Relaxed structures: P-3m1 Pr2O2Se(01-11) on I4/mmm Sr2TiO4(001)

2 cells of Pr2O2Se(01-11) on 4 of Sr2TiO4(001), with [2-1-10] along [010]; the film is strained by −1.7% and −3.6% in the plane and +2.1% along its normal. The learned potential PET-MAD placed the film on the substrate, for up to three pairs of terminations. DFT then relaxed up to 6 Å on each side of the interface, with the rest of the substrate held and the rest of the film rigid, and the same atoms of each slab alone.

The interface (72 O, 24 Pr, 12 Se, 24 Sr and 12 Ti atoms), relaxed in r2SCAN+rVV10:
144
Lattice="3.8813 0 0 0 15.5252 0 0 0 50.4" pbc="T T F"
O 3.874 -0.001 7.068
O 3.874 3.88 7.068
O 3.874 7.762 7.068
O 3.874 11.643 7.068
Sr 1.946 1.946 7.234
Sr 1.946 5.828 7.234
Sr 1.946 9.709 7.234
Sr 1.946 13.59 7.234
Ti 0.002 0.004 9.008
O 1.937 0.001 9.021
O 3.878 1.942 9.019
Ti 0.002 3.885 9.008
O 1.937 3.882 9.021
O 3.878 5.823 9.019
Ti 0.002 7.767 9.008
O 1.937 7.764 9.021
O 3.878 9.704 9.019
Ti 0.002 11.648 9.008
O 1.937 11.645 9.021
O 3.878 13.585 9.019
Sr 1.942 1.944 10.866
Sr 1.942 5.825 10.866
Sr 1.942 9.706 10.866
Sr 1.942 13.588 10.866
O 3.876 0.001 11.021
O 3.876 3.882 11.021
O 3.876 7.763 11.021
O 3.876 11.645 11.021
O 1.941 1.941 13.334
O 1.941 5.822 13.334
O 1.941 9.703 13.334
O 1.941 13.585 13.334
Sr 0 0 13.492
Sr 0 3.881 13.492
Sr 0 7.763 13.492
Sr 0 11.644 13.492
O 1.941 0 15.323
O 0 1.941 15.323
Ti 1.941 1.941 15.323
O 1.941 3.881 15.323
O 0 5.822 15.323
Ti 1.941 5.822 15.323
O 1.941 7.763 15.323
O 0 9.703 15.323
Ti 1.941 9.703 15.323
O 1.941 11.644 15.323
O 0 13.585 15.323
Ti 1.941 13.585 15.323
Sr 0 0 17.154
Sr 0 3.881 17.154
Sr 0 7.763 17.154
Sr 0 11.644 17.154
O 1.941 1.941 17.313
O 1.941 5.822 17.313
O 1.941 9.703 17.313
O 1.941 13.585 17.313
O 3.845 3.891 19.619
O 3.751 7.76 19.621
O 0.038 11.657 19.626
O 0.128 15.517 19.624
Sr 1.97 1.947 19.771
Sr 1.9 5.821 19.774
Sr 1.91 9.707 19.772
Sr 1.981 13.582 19.776
O 0.037 1.942 21.589
O 1.911 3.898 21.602
Ti 3.875 3.89 21.625
O 3.831 5.826 21.615
O 1.821 7.757 21.595
Ti 3.788 7.756 21.619
O 3.844 9.707 21.595
Ti 0.005 11.652 21.629
O 1.971 11.661 21.61
O 0.051 13.589 21.623
Ti 0.092 15.52 21.617
O 2.058 15.519 21.597
Sr 2.055 1.943 23.33
Sr 1.826 9.705 23.333
Sr 1.852 5.813 23.411
Sr 2.029 13.58 23.413
O 0.287 0.008 23.6
O 3.79 3.883 23.594
O 3.588 7.763 23.592
O 0.095 11.646 23.607
O 2.687 1.579 25.637
O 1.162 9.334 25.634
Pr 0.744 0.461 26.256
Pr 3.104 8.222 26.264
Se 1.07 5.898 26.395
Se 2.776 13.663 26.398
Pr 2.913 3.621 26.647
Pr 0.931 11.384 26.628
O 0.901 2.575 27.465
O 2.946 10.338 27.457
O 2.949 7.728 28.648
O 0.896 15.49 28.648
Pr 0.995 6.662 29.486
Pr 2.85 14.423 29.484
Se 2.901 4.362 29.632
Se 0.944 12.125 29.626
Pr 0.932 2.062 29.782
Pr 2.914 9.829 29.779
O 2.868 0.992 30.603
O 0.978 8.756 30.601
O 0.95 6.187 31.867
O 2.891 13.95 31.867
Pr 2.891 5.097 32.694
Pr 0.951 12.86 32.694
Se 0.952 2.819 32.827
Se 2.892 10.582 32.827
Pr 2.896 0.538 32.963
Pr 0.955 8.3 32.963
O 2.895 7.211 33.791
O 0.954 14.973 33.791
O 2.891 4.671 35.063
O 0.95 12.434 35.063
Pr 0.951 3.581 35.891
Pr 2.891 11.344 35.891
Se 2.892 1.303 36.023
Se 0.952 9.066 36.023
Pr 2.896 6.784 36.159
Pr 0.955 14.547 36.159
O 0.954 5.695 36.988
O 2.895 13.457 36.988
O 0.95 3.155 38.259
O 2.891 10.918 38.259
Pr 2.889 2.061 39.074
Pr 0.949 9.824 39.074
Se 2.891 7.522 39.232
Se 0.95 15.285 39.232
Pr 0.951 5.236 39.405
Pr 2.892 12.999 39.405
O 2.894 4.163 40.241
O 0.953 11.926 40.241
O 2.892 1.558 41.386
O 0.951 9.32 41.386
Pr 0.949 0.506 42.217
Pr 2.889 8.269 42.217
Pr 2.892 3.646 42.627
Pr 0.952 11.409 42.627
Se 0.95 6.022 42.717
Se 2.891 13.785 42.717
O 0.953 2.545 43.246
O 2.894 10.308 43.246

The strained slab of P-3m1 Pr2O2Se(01-11) alone (24 O, 24 Pr and 12 Se atoms), relaxed in r2SCAN+rVV10:
60
Lattice="3.8813 0 0 0 15.5252 0 0 0 30.72" pbc="T T F"
O 2.888 1.619 6.575
O 0.947 9.381 6.575
Pr 0.947 0.534 7.233
Se 0.947 5.909 7.171
Pr 2.888 8.297 7.233
Se 2.888 13.671 7.171
Pr 2.888 3.651 7.633
Pr 0.948 11.414 7.633
O 0.947 2.601 8.45
O 2.888 10.364 8.45
O 2.888 7.747 9.577
O 0.948 15.509 9.577
Pr 0.948 6.668 10.393
Pr 2.888 14.431 10.393
Se 2.888 4.38 10.592
Se 0.947 12.143 10.592
Pr 0.948 2.076 10.743
Pr 2.889 9.839 10.743
O 2.889 0.994 11.536
O 0.948 8.756 11.536
O 0.946 6.205 12.804
O 2.886 13.968 12.804
Pr 2.887 5.115 13.632
Pr 0.946 12.878 13.632
Se 0.947 2.837 13.764
Se 2.888 10.599 13.764
Pr 2.891 0.556 13.9
Pr 0.951 8.318 13.9
O 2.891 7.229 14.729
O 0.95 14.991 14.729
O 2.886 4.689 16.001
O 0.946 12.452 16.001
Pr 0.946 3.599 16.828
Pr 2.887 11.362 16.828
Se 2.888 1.321 16.96
Se 0.947 9.084 16.96
Pr 2.891 6.802 17.096
Pr 0.951 14.565 17.096
O 0.95 5.713 17.925
O 2.891 13.475 17.925
O 0.946 3.173 19.197
O 2.886 10.936 19.197
Pr 2.885 2.079 20.012
Pr 0.945 9.842 20.012
Se 2.886 7.54 20.169
Se 0.946 15.302 20.169
Pr 0.947 5.254 20.342
Pr 2.887 13.017 20.342
O 2.89 4.181 21.178
O 0.949 11.944 21.178
O 2.887 1.576 22.324
O 0.947 9.338 22.324
Pr 0.944 0.524 23.154
Pr 2.885 8.287 23.154
Pr 2.888 3.664 23.564
Pr 0.947 11.427 23.564
Se 0.946 6.04 23.654
Se 2.886 13.803 23.654
O 0.949 2.563 24.184
O 2.889 10.326 24.184
